Relaxed crystal structures

TiWP2 (P-6m2), relaxed in r2SCAN:
{"group": "P-6m2", "cell": {"a": 3.226, "c": 6.564}, "sites": [["Ti", "1a", 0, 0, 0], ["W", "1b", 0, 0, 0.5], ["P", "2h", "1/3", "2/3", 0.2568]]}

TaAsP (C2/m), relaxed in r2SCAN:
{"group": "C2/m", "cell": {"a": 9.085, "b": 3.34, "c": 7.69, "beta": 118.68}, "sites": [["Ta", "4i", 0.1549, 0, 0.189], ["P", "4i", 0.4052, 0, 0.1001], ["As", "4i", 0.1409, 0, 0.5275]]}

TiWP4 (Cm), relaxed in r2SCAN:
{"group": "Cm", "cell": {"a": 8.674, "b": 3.21, "c": 7.415, "beta": 119.12}, "sites": [["Ti", "2a", 0.157, 0, 0.2], ["W", "2a", 0.8401, 0, 0.7995], ["P", "2a", 0.3954, 0, 0.0904], ["P", "2a", 0.5962, 0, 0.9004], ["P", "2a", 0.1365, 0, 0.5299], ["P", "2a", 0.8644, 0, 0.477]]}

TaVP4 (Cm), relaxed in r2SCAN:
{"group": "Cm", "cell": {"a": 8.642, "b": 3.204, "c": 7.361, "beta": 119.26}, "sites": [["V", "2a", 0.157, 0, 0.2], ["Ta", "2a", 0.8411, 0, 0.8011], ["P", "2a", 0.4048, 0, 0.1078], ["P", "2a", 0.6037, 0, 0.914], ["P", "2a", 0.1298, 0, 0.5156], ["P", "2a", 0.855, 0, 0.4608]]}

NbVP4 (Cm), relaxed in r2SCAN:
{"group": "Cm", "cell": {"a": 8.64, "b": 3.205, "c": 7.387, "beta": 119.08}, "sites": [["V", "2a", 0.157, 0, 0.2], ["Nb", "2a", 0.8417, 0, 0.8006], ["P", "2a", 0.4045, 0, 0.1068], ["P", "2a", 0.6051, 0, 0.916], ["P", "2a", 0.1297, 0, 0.5146], ["P", "2a", 0.8542, 0, 0.459]]}

TaV2P6 (C2/m), relaxed in r2SCAN:
{"group": "C2/m", "cell": {"a": 8.569, "b": 9.529, "c": 7.291, "beta": 119.17}, "sites": [["Ta", "4i", 0.161, 0, 0.202], ["V", "8j", 0.1565, 0.3334, 0.198], ["P", "4i", 0.4071, 0, 0.0974], ["P", "8j", 0.3985, 0.326, 0.0982], ["P", "4i", 0.1414, 0, 0.5378], ["P", "8j", 0.1379, 0.3264, 0.524]]}

VWP4 (Cm), relaxed in r2SCAN:
{"group": "Cm", "cell": {"a": 8.483, "b": 3.166, "c": 7.29, "beta": 119.22}, "sites": [["V", "2a", 0.162, 0, 0.212], ["W", "2a", 0.8446, 0, 0.8074], ["P", "2a", 0.4052, 0, 0.1108], ["P", "2a", 0.6046, 0, 0.9164], ["P", "2a", 0.1406, 0, 0.5308], ["P", "2a", 0.8601, 0, 0.4753]]}

TaVP4 (C2/m), relaxed in r2SCAN:
{"group": "C2/m", "cell": {"a": 8.652, "b": 3.208, "c": 14.711, "beta": 119.34}, "sites": [["Ta", "4i", 0.1634, 0, 0.1042], ["V", "4i", 0.1533, 0, 0.5955], ["P", "4i", 0.4028, 0, 0.0506], ["P", "4i", 0.3997, 0, 0.5467], ["P", "4i", 0.1494, 0, 0.2745], ["P", "4i", 0.1254, 0, 0.7529]]}

TaVP4 (Pmc21), relaxed in r2SCAN:
{"group": "Pmc2_1", "cell": {"a": 3.223, "b": 11.296, "c": 5.012}, "sites": [["V", "2a", 0, 0.091, 0], ["Ta", "2b", 0.5, 0.5923, -0.0043], ["P", "2a", 0, 0.2927, 0.8016], ["P", "2b", 0.5, 0.8083, 0.8024], ["P", "2a", 0, 0.4241, 0.1122], ["P", "2b", 0.5, 0.9338, 0.1338]]}
